Relaxed structures: Fm-3m Cu(111) on Pnma IrGe(001)

11 cells of Cu(111) on 3 of IrGe(001), with [2-31] along [1-10]; the film is strained by +1.0% and −3.3% in the plane and +0.9% along its normal. The learned potential PET-MAD placed the film on the substrate, for up to three pairs of terminations. DFT then relaxed up to 6 Å on each side of the interface, with the rest of the substrate held and the rest of the film rigid, and the same atoms of each slab alone.

The interface (Cu66Ge24Ir24), relaxed in r2SCAN+rVV10:
114
Lattice="3.5508 5.5598 0 -7.1016 5.5598 0 0 0 38.4" pbc="T T F"
Ge 0.889 1.665 7.622
Ge -2.661 7.224 7.622
Ge 0.889 7.224 7.622
Ir -4.441 5.581 8.328
Ir -0.89 5.581 8.328
Ir 2.661 5.581 8.328
Ir -0.887 2.823 8.764
Ir -4.438 8.383 8.764
Ir -0.887 8.383 8.764
Ge -2.663 4.479 9.589
Ge 0.888 4.479 9.589
Ge -2.663 10.038 9.589
Ge -0.888 1.095 10.562
Ge -4.439 6.654 10.562
Ge -0.888 6.654 10.562
Ir -2.665 2.783 11.373
Ir 0.886 2.783 11.373
Ir -2.665 8.342 11.373
Ir -6.215 5.566 11.891
Ir -2.664 5.566 11.891
Ir 0.887 5.566 11.891
Ge -4.439 3.842 12.723
Ge -0.888 3.842 12.723
Ge -4.439 9.402 12.723
Ge 0.888 1.718 13.696
Ge -2.663 7.277 13.696
Ge 0.888 7.277 13.696
Ir 2.647 5.542 14.496
Ir -4.437 5.557 14.499
Ir -0.869 5.554 14.543
Ir -0.886 2.784 15.021
Ir -4.454 8.337 15.046
Ir -0.878 8.33 15.051
Ge -2.668 4.504 15.841
Ge -2.659 10.022 15.814
Ge 0.886 4.457 15.887
Ge -0.837 1.054 16.725
Ge -4.541 6.662 16.795
Ge -0.834 6.644 16.852
Ir -2.54 2.777 17.649
Ir -2.657 8.299 17.609
Ir 0.712 2.76 17.765
Ir -6.242 5.572 18.178
Ir -2.759 5.673 18.154
Ir 1.032 5.673 18.21
Ge -4.42 3.913 18.666
Ge -0.906 4.246 18.708
Ge -4.467 9.404 18.672
Cu -1.917 1.926 20.149
Cu -2.549 7.032 20.361
Cu 0.341 0.963 20.494
Cu -4.493 5.504 20.505
Cu -0.297 5.948 20.545
Cu -4.82 7.942 20.529
Cu -2.825 9.491 20.49
Cu 0.077 3.388 20.643
Cu -2.286 4.471 20.619
Cu 1.985 5.016 20.645
Cu -0.561 8.399 20.706
Cu 0.84 2.237 22.645
Cu -1.452 3.242 22.575
Cu -5.965 5.292 22.567
Cu -1.761 5.819 22.59
Cu 2.442 6.338 22.6
Cu -4.003 6.795 22.581
Cu 0.203 7.269 22.648
Cu -2.085 8.31 22.604
Cu -4.335 9.311 22.598
Cu -3.705 4.287 22.653
Cu 0.507 4.776 22.657
Cu -0.633 2.095 24.683
Cu -2.89 3.1 24.682
Cu 1.312 3.602 24.693
Cu -5.159 4.115 24.677
Cu -0.961 4.616 24.672
Cu 3.242 5.122 24.659
Cu -3.211 5.634 24.681
Cu 0.991 6.13 24.701
Cu -5.468 6.629 24.676
Cu -1.277 7.145 24.683
Cu -3.537 8.15 24.672
Cu 0.175 0.921 26.755
Cu -2.085 1.932 26.755
Cu -0.148 3.448 26.755
Cu -2.408 4.459 26.755
Cu 1.789 4.964 26.755
Cu -4.667 5.47 26.755
Cu -0.471 5.975 26.755
Cu -2.73 6.986 26.755
Cu -4.99 7.997 26.755
Cu -0.794 8.502 26.755
Cu -3.053 9.513 26.755
Cu 0.677 2.265 28.801
Cu -1.582 3.276 28.801
Cu -3.842 4.286 28.801
Cu 0.354 4.792 28.801
Cu -6.102 5.297 28.801
Cu -1.905 5.803 28.801
Cu 2.291 6.308 28.801
Cu -4.165 6.814 28.801
Cu 0.032 7.319 28.801
Cu -2.228 8.33 28.801
Cu -4.488 9.341 28.801
Cu -0.754 2.098 30.844
Cu -3.014 3.109 30.844
Cu 1.182 3.614 30.844
Cu -1.077 4.625 30.844
Cu 3.119 5.131 30.844
Cu -3.337 5.636 30.844
Cu 0.86 6.142 30.844
Cu -5.596 6.647 30.844
Cu -1.4 7.152 30.844
Cu -3.66 8.163 30.844
Cu -1.723 9.68 30.844

The strained slab of Fm-3m Cu(111) alone (Cu66), relaxed in r2SCAN+rVV10:
66
Lattice="3.5508 5.5598 0 -7.1016 5.5598 0 0 0 24" pbc="T T F"
Cu 0.338 0.881 6.845
Cu -1.922 1.891 6.845
Cu 0.015 3.408 6.845
Cu -2.245 4.419 6.845
Cu 1.952 4.924 6.845
Cu -4.504 5.429 6.845
Cu -0.308 5.935 6.845
Cu -2.567 6.946 6.845
Cu -4.827 7.957 6.845
Cu -0.631 8.462 6.845
Cu -2.89 9.473 6.845
Cu 0.824 2.226 8.896
Cu -1.435 3.237 8.896
Cu -3.695 4.248 8.896
Cu 0.501 4.753 8.896
Cu -5.955 5.258 8.896
Cu -1.758 5.764 8.896
Cu 2.438 6.269 8.896
Cu -4.018 6.775 8.896
Cu 0.178 7.28 8.896
Cu -2.081 8.291 8.896
Cu -4.341 9.302 8.896
Cu -0.626 2.065 10.956
Cu -2.885 3.076 10.956
Cu 1.311 3.582 10.956
Cu -5.145 4.087 10.956
Cu -0.949 4.593 10.956
Cu 3.248 5.098 10.956
Cu -3.208 5.603 10.956
Cu 0.988 6.109 10.956
Cu -5.468 6.614 10.956
Cu -1.271 7.12 10.956
Cu -3.531 8.131 10.956
Cu 0.176 0.89 13.024
Cu -2.084 1.901 13.024
Cu -0.147 3.417 13.024
Cu -2.406 4.428 13.024
Cu 1.79 4.934 13.024
Cu -4.666 5.439 13.024
Cu -0.47 5.945 13.024
Cu -2.729 6.955 13.024
Cu -4.989 7.966 13.024
Cu -0.792 8.472 13.024
Cu -3.052 9.483 13.024
Cu 0.678 2.234 15.069
Cu -1.581 3.245 15.069
Cu -3.841 4.256 15.069
Cu 0.356 4.761 15.069
Cu -6.1 5.267 15.069
Cu -1.904 5.772 15.069
Cu 2.292 6.277 15.069
Cu -4.164 6.783 15.069
Cu 0.033 7.288 15.069
Cu -2.227 8.299 15.069
Cu -4.486 9.31 15.069
Cu -0.753 2.067 17.112
Cu -3.013 3.078 17.112
Cu 1.184 3.584 17.112
Cu -1.076 4.595 17.112
Cu 3.12 5.1 17.112
Cu -3.336 5.606 17.112
Cu 0.861 6.111 17.112
Cu -5.595 6.616 17.112
Cu -1.399 7.122 17.112
Cu -3.658 8.133 17.112
Cu -1.722 9.649 17.112
